Relaxed structures from a DFT study of the gas-phase protolysis SiH(CH3)3 + HCOOH → SiH(CH3)2(OCHO) + CH4

They can include metastable forms and fragments. Learned potentials proposed many of the starting structures.

A free molecule (3 C, 8 H, 2 O and 1 Si atoms, singlet), relaxed in ωB97X-D3(BJ):
14
pbc="F F F"
C 1.469 0.192 0.985
H 2.451 0.265 0.491
H 1.313 -0.849 1.305
H 1.494 0.833 1.882
Si 0.106 0.746 -0.147
H 0.328 2.145 -0.59
C -1.586 0.552 0.592
H -2.368 0.833 -0.13
H -1.687 1.207 1.472
H -1.756 -0.488 0.908
O 0.199 -0.095 -1.634
C 0.051 -1.417 -1.683
H 0.141 -1.797 -2.721
O -0.155 -2.126 -0.73
